Relaxed structures from a DFT study of As on Zr's site in ZrO2 (P21/c)

They can include metastable forms, forms that only their symmetry keeps from distorting, and reference structures, such as a clean host or a free molecule. Many lattices were held, and may come from another functional. Learned potentials proposed many of the starting structures, and made any amorphous part.

A supercell with the defect (1 As, 96 O and 47 Zr atoms, charge -2, net moment 1 μB), relaxed in HSE06:
144
Lattice="-4.2917 -10.4497 -5.2508 4.2917 -10.4497 5.2508 -11.1685 5.2249 5.2802" pbc="T T T"
Zr -3.389 -10.235 -3.727
O -4.951 -9.111 -2.749
O -4.5 -11.796 -2.49
O -4.484 -6.584 -2.501
O -2.592 -14.761 -1.834
O -7.774 -9.554 -1.813
O -2.616 -9.57 -1.839
O -2.599 -4.444 -1.776
Zr -6.068 -10.669 -1.53
Zr -6.011 -5.378 -1.492
Zr -3.819 -13.286 -1.084
Zr -3.813 -8.062 -1.098
Zr -8.942 -8.046 -1.092
O -2.087 -17.39 -0.802
O -7.255 -12.18 -0.805
O -2.109 -12.156 -0.776
O -2.069 -6.986 -0.8
O -12.406 -6.946 -0.783
O -7.242 -6.926 -0.776
O -0.198 -14.399 -0.167
O -0.228 -19.622 -0.124
O -5.401 -14.394 -0.113
O -10.52 -9.174 -0.121
O -5.387 -9.186 -0.128
O -0.217 -9.21 -0.123
O -10.56 -3.959 -0.113
O -0.201 -3.99 -0.102
O -4.947 -11.719 0.126
O -10.074 -6.484 0.131
O -4.869 -6.535 0.124
O -5.581 -4.081 0.05
O -3.067 -13.971 0.781
O -3.039 -8.764 0.791
O -8.199 -8.717 0.807
O -13.359 -3.513 0.817
O -8.262 -3.47 0.835
O -2.986 -3.553 0.995
Zr -1.356 -18.053 1.119
Zr -6.495 -12.843 1.111
Zr -1.343 -12.836 1.116
Zr -11.636 -7.616 1.108
Zr -6.477 -7.593 1.098
Zr -1.348 -7.606 1.117
Zr -11.646 -2.391 1.127
Zr -6.441 -2.41 1.069
Zr -1.366 -2.432 1.141
Zr -4.237 -15.454 1.543
Zr 0.887 -15.451 1.514
Zr -9.392 -10.219 1.526
Zr -4.259 -10.234 1.533
Zr 0.876 -10.246 1.522
Zr -9.392 -4.992 1.539
Zr -4.26 -4.962 1.521
Zr 0.915 -5.004 1.538
Zr -4.268 0.23 1.51
O -2.569 -16.604 1.846
O -7.69 -11.335 1.832
O -2.519 -0.86 1.791
O -2.675 -11.432 1.864
O -2.537 -6.151 1.86
O -12.837 -6.128 1.853
O -7.689 -6.112 1.852
O -7.698 -0.898 1.866
O -0.78 -14.459 2.364
O -5.825 -14.335 2.511
O -10.955 -9.108 2.501
O -5.828 -9.104 2.511
O -0.646 -9.026 2.509
O -10.966 -3.888 2.527
O -0.63 -3.883 2.537
O -5.814 1.345 2.506
O -0.361 -11.585 2.572
O -5.821 -3.864 2.589
O -5.366 -17.023 2.758
O -10.505 -11.798 2.773
O -5.395 -11.798 2.77
O -10.507 -6.576 2.751
O -5.371 -6.575 2.761
O -0.179 -6.527 2.76
O -10.49 -1.363 2.779
O -5.345 -1.343 2.777
O -8.645 -14.785 3.446
O -3.504 -14.785 3.438
O -8.634 -9.558 3.42
O -3.494 -9.538 3.422
O -8.637 0.898 3.449
O 1.656 -9.609 3.453
O -8.643 -4.351 3.461
O -3.522 -4.379 3.504
Zr -6.922 -15.895 3.737
Zr -12.065 -10.665 3.75
Zr -6.928 -10.664 3.742
Zr -1.787 -10.684 3.741
Zr -12.071 -5.457 3.744
Zr -6.91 -5.442 3.746
Zr -1.786 -5.445 3.738
Zr -6.919 -0.23 3.727
As 0.913 -13.248 3.778
Zr -12.032 -0.263 3.765
Zr 0.475 -8.048 4.143
Zr -9.829 -13.282 4.182
Zr -4.685 -13.285 4.17
Zr -9.823 -8.056 4.161
Zr -4.68 -8.058 4.158
Zr -9.819 -2.851 4.19
Zr -4.687 -2.838 4.171
Zr -9.843 2.394 4.186
O 2.385 -12.325 4.39
O -8.126 -12.165 4.476
O -3.009 -12.17 4.472
O -8.105 -6.952 4.478
O -2.971 -6.946 4.476
O -8.113 -1.724 4.483
O -6.236 -9.176 5.142
O -1.1 -9.101 5.112
O -6.258 -3.959 5.179
O -10.94 -11.711 5.408
O -5.809 -11.709 5.398
O -0.784 -11.565 5.436
O -10.913 -6.519 5.357
O -5.784 -6.492 5.392
O -0.637 -6.472 5.376
O -10.925 -1.288 5.413
O -5.792 -1.265 5.394
O -10.911 3.97 5.403
O -9.028 -8.774 6.046
O 1.234 -8.718 6.042
O -3.913 -8.73 6.064
O -9.07 -3.479 6.094
O -3.932 -3.482 6.087
O -9.054 1.722 6.07
Zr -7.356 -7.619 6.371
Zr -2.192 -7.617 6.353
Zr -7.356 -2.39 6.375
Zr -5.087 -10.234 6.802
Zr -5.105 -5.005 6.795
O -8.542 -11.367 7.119
O -8.536 -6.104 7.095
O -3.394 -6.105 7.088
O -8.534 -0.881 7.105
O -6.674 -9.112 7.786
O -6.68 -3.886 7.793
O -6.201 -6.567 8.014
Zr -7.753 -5.423 8.989
